Relaxed structures from a DFT study of Ta(NMe2)5 adsorbed on bare NiAl(110)

They can include metastable forms and reference structures, such as a clean host or a free molecule. Learned potentials proposed many of the starting structures, and made any amorphous part.

A slab (Al32C10H30N5Ni32Ta), relaxed in r2SCAN+rVV10 with the first 32 atoms held:
110
Lattice="11.4299 0 0 -5.7149 8.0822 0 0 0 30" pbc="T T F"
Al 1.429 0 5
Al 4.286 0 5
Al 7.144 0 5
Al 10.001 0 5
Ni 0 2.021 5
Ni 2.857 2.021 5
Ni 5.715 2.021 5
Ni 8.572 2.021 5
Al -1.429 4.041 5
Al 1.429 4.041 5
Al 4.286 4.041 5
Al 7.144 4.041 5
Ni -2.857 6.062 5
Ni 0 6.062 5
Ni 2.857 6.062 5
Ni 5.715 6.062 5
Ni 0 0 7.021
Ni 2.857 0 7.021
Ni 5.715 0 7.021
Ni 8.572 0 7.021
Al -1.429 2.021 7.021
Al 1.429 2.021 7.021
Al 4.286 2.021 7.021
Al 7.144 2.021 7.021
Ni -2.857 4.041 7.021
Ni 0 4.041 7.021
Ni 2.857 4.041 7.021
Ni 5.715 4.041 7.021
Al -4.286 6.062 7.021
Al -1.429 6.062 7.021
Al 1.429 6.062 7.021
Al 4.286 6.062 7.021
Al 1.427 0 9.043
Al 4.286 0 9.044
Al 7.144 0.001 9.044
Al 10.003 0.001 9.046
Ni 0 2.021 9.016
Ni 2.858 2.021 9.003
Ni 5.715 2.021 9.016
Ni 8.571 2.021 9.012
Al -1.429 4.041 9.045
Al 1.428 4.042 9.045
Al 4.288 4.042 9.042
Al 7.143 4.041 9.046
Ni -2.861 6.061 9.012
Ni 0 6.062 9.012
Ni 2.861 6.063 9.011
Ni 5.715 6.062 9.013
Ni 2.864 4.045 10.947
Ni -2.864 8.078 10.948
Ni 0.003 0.002 10.961
Ni 5.714 0 10.955
Ni 8.574 0.002 10.952
Ni 0 4.04 10.958
Ni 5.712 4.039 10.957
Ni 8.57 4.04 10.953
Al 1.439 2.021 11.124
Al 4.278 2.019 11.127
Al 7.146 2.018 11.141
Al 9.996 2.023 11.134
Al -1.431 6.056 11.125
Al 1.432 6.069 11.125
Al 4.285 6.064 11.141
Al 7.143 6.057 11.141
H 0.127 0.25 13.728
H 0.616 4.154 13.734
H 5.277 3.655 13.842
H -0.932 7.822 13.831
H 2.373 4.232 13.902
H -2.697 7.766 13.902
H 0.032 1.937 14.26
H 5.324 1.959 14.354
C 1.436 4.351 14.451
C -1.793 7.632 14.499
C 0.047 0.907 14.613
C 5.307 2.985 14.719
H 1.336 5.409 14.749
H -1.725 6.572 14.798
H 10.506 0.679 15.08
H 4.152 5.285 15.114
H -4.529 6.693 15.052
H 6.257 3.191 15.236
N 1.144 0.683 15.529
N 3.925 0.428 15.639
N 4.171 3.211 15.587
N 1.384 3.469 15.585
H -0.738 3.523 15.674
H 6.04 0.376 15.824
C -4.573 7.366 15.923
C 4.16 4.61 15.985
Ta 2.647 1.949 16.091
C 0.146 3.657 16.317
C 5.128 0.236 16.425
H 5.925 7.128 16.457
H 3.292 4.839 16.603
H 5.069 4.846 16.556
H -3.73 7.137 16.576
H 0.092 4.677 16.727
H -0.55 7.295 16.83
H 0.066 2.952 17.146
H 5.169 0.934 17.262
N 2.604 1.952 18.069
H 0.887 0.75 18.229
H 4.313 3.154 18.302
C 1.609 1.258 18.866
C 3.562 2.649 18.908
H 2.08 0.51 19.52
H 1.064 1.962 19.511
H 3.062 3.399 19.536
H 4.077 1.947 19.579

A slab (Al32C10H30N5Ni32Ta), relaxed in r2SCAN+rVV10 with the first 32 atoms held:
110
Lattice="11.4299 0 0 -5.7149 8.0822 0 0 0 30" pbc="T T F"
Al 1.429 0 5
Al 4.286 0 5
Al 7.144 0 5
Al 10.001 0 5
Ni 0 2.021 5
Ni 2.857 2.021 5
Ni 5.715 2.021 5
Ni 8.572 2.021 5
Al -1.429 4.041 5
Al 1.429 4.041 5
Al 4.286 4.041 5
Al 7.144 4.041 5
Ni -2.857 6.062 5
Ni 0 6.062 5
Ni 2.857 6.062 5
Ni 5.715 6.062 5
Ni 0 0 7.021
Ni 2.857 0 7.021
Ni 5.715 0 7.021
Ni 8.572 0 7.021
Al -1.429 2.021 7.021
Al 1.429 2.021 7.021
Al 4.286 2.021 7.021
Al 7.144 2.021 7.021
Ni -2.857 4.041 7.021
Ni 0 4.041 7.021
Ni 2.857 4.041 7.021
Ni 5.715 4.041 7.021
Al -4.286 6.062 7.021
Al -1.429 6.062 7.021
Al 1.429 6.062 7.021
Al 4.286 6.062 7.021
Al 1.431 0 9.046
Al 4.284 -0.001 9.044
Al 10.002 0 9.043
Ni 0 2.021 9.01
Ni 2.858 2.02 9.017
Ni 5.715 2.021 9.002
Ni 8.572 2.021 9.017
Al -1.431 4.041 9.047
Al 1.428 4.041 9.043
Al 4.287 4.042 9.044
Al 7.146 4.042 9.044
Ni -2.857 6.062 9.013
Ni -0.004 6.061 9.012
Ni 2.857 6.062 9.012
Ni 5.719 6.062 9.012
Al 1.428 8.081 9.044
Ni 5.721 4.045 10.949
Ni -0.006 8.078 10.949
Ni 0.002 0 10.952
Ni 2.861 0.005 10.961
Ni 8.572 0.001 10.954
Ni -0.002 4.041 10.952
Ni 2.858 4.041 10.954
Ni 8.569 4.036 10.961
Al -1.422 2.016 11.133
Al 1.422 2.025 11.134
Al 4.298 2.025 11.127
Al 7.132 2.016 11.127
Al -4.286 6.065 11.142
Al -1.429 6.058 11.142
Al 1.427 6.056 11.128
Al 4.288 6.067 11.128
H 3.06 0.499 13.66
H 8.389 3.531 13.653
H 3.508 4.288 13.921
H 5.274 4.346 13.904
H 0.463 7.771 13.911
H 2.229 7.828 13.93
H 8.375 1.88 14.298
H 3.077 2.154 14.295
C 4.401 4.475 14.546
C 3.077 1.105 14.584
C 8.374 2.931 14.581
C 1.336 7.644 14.555
H 7.304 5.283 14.732
H -1.568 6.834 14.745
H 4.345 5.532 14.854
H 1.391 6.587 14.867
H 2.136 0.885 15.112
H -2.115 3.156 15.107
N 4.23 0.774 15.396
N 7.221 3.264 15.392
N 6.992 0.452 15.687
N 4.458 3.587 15.68
C 7.267 4.693 15.662
C -1.531 7.429 15.672
H 2.35 3.581 15.944
H 9.1 0.46 15.954
Ta 5.725 2.02 16.026
H -3.25 4.937 16.224
H 6.403 5.017 16.239
H -2.445 7.188 16.235
H -0.667 7.107 16.251
C 8.171 0.278 16.517
C 3.278 3.763 16.509
H 3.223 4.795 16.887
H 2.511 7.329 16.897
H 8.155 0.96 17.369
H 3.293 3.083 17.361
N 5.723 2.025 17.997
H 4.69 0.205 18.181
H 6.75 3.849 18.174
C 5.14 0.975 18.807
C 6.3 3.081 18.803
H 5.9 0.501 19.444
H 5.536 3.558 19.433
H 4.358 1.376 19.468
H 7.08 2.687 19.469

A slab (Al32C10H30N5Ni32Ta), relaxed in r2SCAN+rVV10 with the first 32 atoms held:
110
Lattice="11.4299 0 0 -5.7149 8.0822 0 0 0 30" pbc="T T F"
Al 1.429 0 5
Al 4.286 0 5
Al 7.144 0 5
Al 10.001 0 5
Ni 0 2.021 5
Ni 2.857 2.021 5
Ni 5.715 2.021 5
Ni 8.572 2.021 5
Al -1.429 4.041 5
Al 1.429 4.041 5
Al 4.286 4.041 5
Al 7.144 4.041 5
Ni -2.857 6.062 5
Ni 0 6.062 5
Ni 2.857 6.062 5
Ni 5.715 6.062 5
Ni 0 0 7.021
Ni 2.857 0 7.021
Ni 5.715 0 7.021
Ni 8.572 0 7.021
Al -1.429 2.021 7.021
Al 1.429 2.021 7.021
Al 4.286 2.021 7.021
Al 7.144 2.021 7.021
Ni -2.857 4.041 7.021
Ni 0 4.041 7.021
Ni 2.857 4.041 7.021
Ni 5.715 4.041 7.021
Al -4.286 6.062 7.021
Al -1.429 6.062 7.021
Al 1.429 6.062 7.021
Al 4.286 6.062 7.021
Al 1.43 0 9.042
Al 4.286 0 9.044
Al 7.142 0.001 9.043
Al 10 0.001 9.041
Ni 0 2.02 9.014
Ni 2.858 2.021 9.013
Ni 5.715 2.021 9.015
Ni 8.57 2.022 9.01
Al -1.426 4.041 9.05
Al 1.425 4.04 9.047
Al 4.286 4.04 9.042
Al 7.143 4.041 9.042
Ni -2.861 6.062 9.01
Ni 0.001 6.061 9.017
Ni 2.856 6.062 9.004
Ni 5.716 6.063 9.017
Ni 2.856 4.036 10.948
Ni 8.569 4.039 10.95
Ni 2.856 8.08 10.947
Ni 5.714 8.077 10.949
Ni 2.856 0 10.952
Ni 0.003 4.035 10.974
Ni 5.715 4.04 10.95
Ni 0 8.077 10.957
Al 1.432 2.01 11.132
Al 4.287 2.018 11.137
Al 7.144 2.021 11.141
Al 9.993 2.013 11.131
Al -4.283 6.059 11.145
Al -1.44 6.065 11.121
Al 1.441 6.062 11.128
Al 4.28 6.056 11.125
H -0.054 3.947 13.401
H 4.611 7.002 13.707
H -0.198 5.593 14.034
H 0.189 7.942 13.986
H 4.214 2.903 14.144
H 2.446 2.871 14.188
H 4.548 5.287 14.167
H 1.941 7.993 14.208
C -0.274 4.543 14.315
H -1.323 4.317 14.57
C 4.662 6.298 14.559
C 0.991 8.042 14.738
C 3.339 2.797 14.808
H 0.455 2.139 15.003
H 5.678 6.403 14.973
H 9.56 0.61 15.216
H 6.596 0.964 15.177
H 3.392 1.783 15.236
N 0.626 4.222 15.388
N 3.648 6.603 15.539
H -1.216 6.922 15.623
N 0.903 7.008 15.745
C 0.39 2.861 15.832
N 3.34 3.815 15.833
H 5.46 3.89 15.899
C 3.845 7.953 16.033
Ta 2.109 5.413 16.137
H -0.62 2.767 16.255
C -0.413 7.04 16.365
H 4.817 8.039 16.54
H 1.112 2.562 16.592
C 4.594 3.771 16.567
H 8.777 0.153 16.738
H -0.577 8.006 16.865
H 4.709 2.803 17.076
H -0.519 6.247 17.107
H 4.637 4.561 17.319
N 2.014 5.4 18.119
H 2.391 3.343 18.328
H 1.618 7.455 18.319
C 2.165 4.213 18.942
C 1.783 6.575 18.94
H 1.247 4.01 19.51
H 0.9 6.438 19.579
H 2.64 6.77 19.599
H 2.981 4.342 19.667

A slab (Al32C10H30N5Ni32Ta), relaxed in r2SCAN+rVV10 with the first 32 atoms held:
110
Lattice="11.4299 0 0 -5.7149 8.0822 0 0 0 30" pbc="T T F"
Al 1.429 0 5
Al 4.286 0 5
Al 7.144 0 5
Al 10.001 0 5
Ni 0 2.021 5
Ni 2.857 2.021 5
Ni 5.715 2.021 5
Ni 8.572 2.021 5
Al -1.429 4.041 5
Al 1.429 4.041 5
Al 4.286 4.041 5
Al 7.144 4.041 5
Ni -2.857 6.062 5
Ni 0 6.062 5
Ni 2.857 6.062 5
Ni 5.715 6.062 5
Ni 0 0 7.021
Ni 2.857 0 7.021
Ni 5.715 0 7.021
Ni 8.572 0 7.021
Al -1.429 2.021 7.021
Al 1.429 2.021 7.021
Al 4.286 2.021 7.021
Al 7.144 2.021 7.021
Ni -2.857 4.041 7.021
Ni 0 4.041 7.021
Ni 2.857 4.041 7.021
Ni 5.715 4.041 7.021
Al -4.286 6.062 7.021
Al -1.429 6.062 7.021
Al 1.429 6.062 7.021
Al 4.286 6.062 7.021
Al 9.996 0 9.043
Ni 0.001 2.019 9.008
Ni 2.856 2.018 9.004
Ni 5.718 2.017 9.004
Ni 8.569 2.022 9.009
Al -1.429 4.047 9.04
Al 1.437 4.046 9.041
Al 4.287 4.039 9.035
Al 7.135 4.047 9.037
Ni -2.869 6.064 9.006
Ni 0.011 6.062 9.018
Ni 2.888 6.061 9.02
Ni 5.685 6.062 9.025
Al -4.297 8.079 9.047
Al -1.43 8.079 9.043
Al 1.443 8.078 9.049
Ni 0.009 4.049 10.947
Ni 8.561 4.047 10.943
Ni 2.892 4.07 10.944
Ni 5.684 4.065 10.94
Ni 0.005 8.079 10.946
Ni 2.849 0.006 10.952
Ni 2.901 8.064 10.98
Ni 5.671 8.064 10.958
Al -1.436 2.035 11.101
Al 1.437 2.03 11.102
Al 4.289 2.016 11.11
Al 7.14 2.022 11.102
Al -1.442 6.066 11.113
Al 1.459 6.072 11.095
Al 7.132 6.067 11.098
Al 4.279 6.078 11.738
H -0.183 0.284 13.379
H 4.632 3.718 13.603
H 2.943 4.229 13.685
H 0.391 4.978 13.682
H 6.345 5.027 13.723
H 6.919 1.927 13.843
H 0.415 6.742 13.815
N 4.378 5.81 13.854
H -0.371 1.91 14.014
H 8.663 1.819 14.091
C 3.936 4.407 14.095
H 6.297 6.74 14.146
C -0.153 0.867 14.301
C 5.8 5.789 14.294
C 0.416 5.819 14.393
C 7.702 1.745 14.594
H 0.88 0.855 14.687
H 5.402 0.567 15.02
H -0.518 5.766 14.975
N 7.508 0.442 15.208
H 3.941 4.175 15.169
N 10.326 0.391 15.276
H 7.619 2.548 15.342
H 1.451 3.616 15.312
N 1.585 5.727 15.251
Ta 3.142 7.048 15.292
H 5.871 5.508 15.352
C 6.173 0.42 15.79
H -1.34 2.352 16.035
C 1.49 4.479 15.991
H 0.258 7.564 16.302
C 10.323 1.338 16.387
H 6.072 1.241 16.514
H 0.561 4.457 16.58
H 2.333 4.347 16.666
H -0.114 1.382 16.857
H 5.58 6.763 17.044
H 9.59 1.067 17.148
N 3.487 6.585 17.184
H 1.473 6.493 17.78
C 4.814 6.526 17.778
H 5.011 5.525 18.183
C 2.469 6.504 18.216
H 4.899 7.241 18.607
H 2.594 5.596 18.82
H 2.541 7.364 18.897

A slab (Al32C10H30N5Ni32Ta), relaxed in rev-vdW-DF2 with the first 32 atoms held:
110
Lattice="11.5225 0 0 -5.7612 8.1476 0 0 0 30.243" pbc="T T F"
Al 1.441 0 5.041
Al 4.321 0 5.041
Al 7.202 0 5.041
Al 10.082 0 5.041
Ni 0 2.037 5.041
Ni 2.88 2.037 5.041
Ni 5.761 2.037 5.041
Ni 8.641 2.037 5.041
Al -1.441 4.074 5.041
Al 1.441 4.074 5.041
Al 4.321 4.074 5.041
Al 7.202 4.074 5.041
Ni -2.88 6.111 5.041
Ni 0 6.111 5.041
Ni 2.88 6.111 5.041
Ni 5.761 6.111 5.041
Ni 0 0 7.078
Ni 2.88 0 7.078
Ni 5.761 0 7.078
Ni 8.641 0 7.078
Al -1.441 2.037 7.078
Al 1.441 2.037 7.078
Al 4.321 2.037 7.078
Al 7.202 2.037 7.078
Ni -2.88 4.074 7.078
Ni 0 4.074 7.078
Ni 2.88 4.074 7.078
Ni 5.761 4.074 7.078
Al -4.321 6.111 7.078
Al -1.441 6.111 7.078
Al 1.441 6.111 7.078
Al 4.321 6.111 7.078
Al 1.441 0.001 9.122
Al 4.319 0 9.119
Al 7.202 0 9.12
Al 10.083 0.001 9.12
Ni -0.001 2.037 9.081
Ni 2.879 2.037 9.085
Ni 5.761 2.037 9.072
Ni 8.643 2.038 9.085
Al -1.441 4.074 9.122
Al 1.439 4.074 9.12
Al 4.32 4.075 9.12
Al 7.204 4.075 9.118
Ni -2.881 6.111 9.084
Ni -0.003 6.11 9.081
Ni 2.88 6.111 9.081
Ni 5.764 6.112 9.08
Ni 0.002 0.002 11.047
Ni 8.642 0.002 11.048
Ni -0.003 4.073 11.047
Ni 2.88 4.072 11.048
Ni 5.766 4.078 11.04
Ni -0.005 8.145 11.04
Ni 2.883 0.001 11.052
Ni 8.639 4.074 11.051
Al -1.437 2.036 11.242
Al 1.436 2.039 11.239
Al 4.33 2.038 11.226
Al 7.193 2.037 11.227
Al -4.322 6.114 11.245
Al -1.439 6.108 11.245
Al 1.439 6.106 11.228
Al 4.322 6.117 11.228
H 3.129 0.267 13.872
H 8.287 3.793 13.916
H 3.409 4.077 13.93
H 5.183 4.216 13.981
H 0.478 7.998 13.981
H 2.253 8.13 13.972
H 2.981 1.929 14.503
H 8.421 2.128 14.543
C 4.273 4.331 14.588
C 1.374 7.877 14.609
C 3.08 0.879 14.801
C 8.32 3.178 14.842
H 4.156 5.407 14.846
H 1.478 6.8 14.866
H -1.389 6.77 15.023
H 7.027 5.436 15.05
H 2.152 0.57 15.327
H -2.283 3.481 15.386
N 4.255 0.67 15.63
N 7.131 3.386 15.654
N 7.059 0.559 15.788
N 4.325 3.498 15.765
C -1.414 7.395 15.941
H 2.203 3.463 16.008
C 7.036 4.809 15.967
H 9.175 0.594 16.073
Ta 5.689 2.028 16.209
H 6.131 5.03 16.548
H -2.307 7.075 16.514
H -0.518 7.173 16.536
C 8.236 0.373 16.622
C 3.131 3.681 16.576
H -3.603 5.125 16.556
H 3.054 4.733 16.922
H 2.545 7.467 16.966
H 8.202 1.021 17.509
H 3.147 3.029 17.461
N 5.672 2.028 18.194
H 4.233 0.491 18.373
H 7.108 3.564 18.397
C 4.853 1.139 19.004
C 6.476 2.918 19.018
H 5.485 0.497 19.65
H 4.182 1.718 19.669
H 7.134 2.339 19.696
H 5.833 3.561 19.651

A slab (Al32C10H30N5Ni32Ta), relaxed in vdW-DF2 with the first 32 atoms held:
110
Lattice="11.7522 0 0 -5.8761 8.3101 0 0 0 30.846" pbc="T T F"
Al 1.469 0 5.141
Al 4.407 0 5.141
Al 7.346 0 5.141
Al 10.283 0 5.141
Ni 0 2.078 5.141
Ni 2.938 2.078 5.141
Ni 5.876 2.078 5.141
Ni 8.814 2.078 5.141
Al -1.469 4.155 5.141
Al 1.469 4.155 5.141
Al 4.407 4.155 5.141
Al 7.346 4.155 5.141
Ni -2.938 6.233 5.141
Ni 0 6.233 5.141
Ni 2.938 6.233 5.141
Ni 5.876 6.233 5.141
Ni 0 0 7.219
Ni 2.938 0 7.219
Ni 5.876 0 7.219
Ni 8.814 0 7.219
Al -1.469 2.078 7.219
Al 1.469 2.078 7.219
Al 4.407 2.078 7.219
Al 7.346 2.078 7.219
Ni -2.938 4.155 7.219
Ni 0 4.155 7.219
Ni 2.938 4.155 7.219
Ni 5.876 4.155 7.219
Al -4.407 6.233 7.219
Al -1.469 6.233 7.219
Al 1.469 6.233 7.219
Al 4.407 6.233 7.219
Ni 5.876 2.079 9.243
Al 1.469 0.001 9.315
Al 4.406 0.001 9.312
Al 7.345 0.001 9.313
Al 10.284 0.002 9.313
Ni 0 2.079 9.252
Ni 2.936 2.079 9.254
Ni 8.816 2.079 9.254
Al -1.469 4.157 9.315
Al 1.467 4.157 9.313
Al 4.406 4.157 9.312
Al 7.347 4.157 9.312
Ni -2.938 6.234 9.253
Ni -0.002 6.234 9.251
Ni 2.938 6.234 9.25
Ni 5.878 6.235 9.251
Ni 0.001 0.004 11.286
Ni 2.939 0.003 11.287
Ni 5.873 0 11.28
Ni 8.816 0.005 11.283
Ni -2.939 4.158 11.287
Ni -0.002 4.157 11.286
Ni 2.936 4.156 11.283
Ni 5.879 4.161 11.279
Al -1.467 2.079 11.476
Al 1.466 2.081 11.475
Al 4.414 2.081 11.459
Al 7.338 2.081 11.46
Al -4.409 6.237 11.479
Al -1.467 6.234 11.48
Al 1.468 6.232 11.468
Al 4.407 6.24 11.464
H 3.249 0.33 14.328
H 8.494 3.972 14.32
H 5.178 4.363 14.418
H 0.711 8.24 14.437
H 8.348 0.103 14.489
H 3.416 4.2 14.464
H 3.11 1.975 14.968
H 8.644 2.336 14.977
C 4.304 4.469 15.062
C 1.582 8.148 15.086
C 3.231 0.933 15.25
C 8.519 3.381 15.248
H 4.193 5.534 15.327
H 7.13 5.622 15.365
H -1.253 7.003 15.372
H 1.698 7.086 15.364
H 2.342 0.618 15.819
H -2.343 3.707 15.81
N 4.462 0.729 16.038
N 7.289 3.588 16.038
N 7.319 0.692 16.269
N 4.433 3.627 16.255
C 7.165 5.039 16.299
C -1.291 7.588 16.305
H 9.433 0.827 16.607
Ta 5.874 2.159 16.631
H 2.316 3.502 16.585
H 6.271 5.262 16.878
H -3.71 5.392 16.861
H -2.169 7.237 16.866
H -0.398 7.368 16.887
C 8.506 0.55 17.133
C 3.242 3.784 17.111
H 3.129 4.835 17.421
H 2.745 7.814 17.459
H 8.42 1.179 18.019
H 3.324 3.168 18.007
N 5.867 2.165 18.646
H 4.781 0.354 18.859
H 6.959 3.972 18.859
C 5.246 1.119 19.478
C 6.478 3.217 19.477
H 5.995 0.638 20.122
H 4.473 1.549 20.13
H 7.236 2.789 20.149
H 5.719 3.709 20.102
